Relaxed structures: Fd-3m Ge(111) on Fm-3m ThO2(111)

1 cell of Ge(111) on 1 of ThO2(111), with [1-10] along [10-1]; the film is strained by −1.2% and −1.2% in the plane and +0.8% along its normal. The learned potential PET-MAD placed the film on the substrate, for up to three pairs of terminations. DFT then relaxed up to 6 Å on each side of the interface, with the rest of the substrate held and the rest of the film rigid, and the same atoms of each slab alone.

The interface (Ge14HO12Th6), relaxed in r2SCAN+rVV10:
33
Lattice="3.9524 0 0 -1.9762 3.4229 0 0 0 56" pbc="T T F"
O 3.948 0.001 6.821
Th 1.973 1.14 7.557
O -0.001 2.284 8.398
O 1.976 1.141 9.908
Th -0.002 2.282 10.726
O 0 0 11.543
O 0 2.282 13.156
Th 0 0 13.963
O 1.976 1.141 14.77
O 0 0 16.383
Th 1.976 1.141 17.19
O 0 2.282 17.997
O 1.975 1.141 19.616
Th -0.001 2.283 20.424
O 3.951 0 21.242
O -0.002 2.283 22.814
Th 3.951 0.001 23.634
O 1.973 1.143 24.405
Ge -1.905 3.385 27.011
Ge 0.066 2.247 27.792
Ge 0.093 2.231 30.258
Ge 2.067 1.092 31.093
Ge 2.062 1.094 33.547
Ge -1.891 3.376 34.388
Ge -1.89 3.376 36.84
Ge 0.086 2.235 37.68
Ge 0.086 2.235 40.132
Ge 2.062 1.094 40.973
Ge 2.07 1.094 43.421
Ge -1.882 3.377 44.265
Ge -1.88 3.378 46.708
Ge 0.097 2.237 47.51
H 0.099 2.236 49.051

The strained slab of Fd-3m Ge(111) alone (Ge14H), relaxed in r2SCAN+rVV10:
15
Lattice="3.9524 0 0 -1.9762 3.4229 0 0 0 35.84" pbc="T T F"
Ge -1.923 3.392 6.975
Ge 0.056 2.25 7.736
Ge 0.087 2.228 10.215
Ge 2.064 1.086 11.04
Ge 2.055 1.091 13.499
Ge -1.898 3.373 14.339
Ge -1.898 3.373 16.791
Ge 0.078 2.232 17.632
Ge 0.078 2.232 20.083
Ge 2.055 1.091 20.924
Ge 2.063 1.091 23.372
Ge -1.889 3.373 24.216
Ge -1.887 3.375 26.659
Ge 0.09 2.234 27.461
H 0.092 2.233 29.002
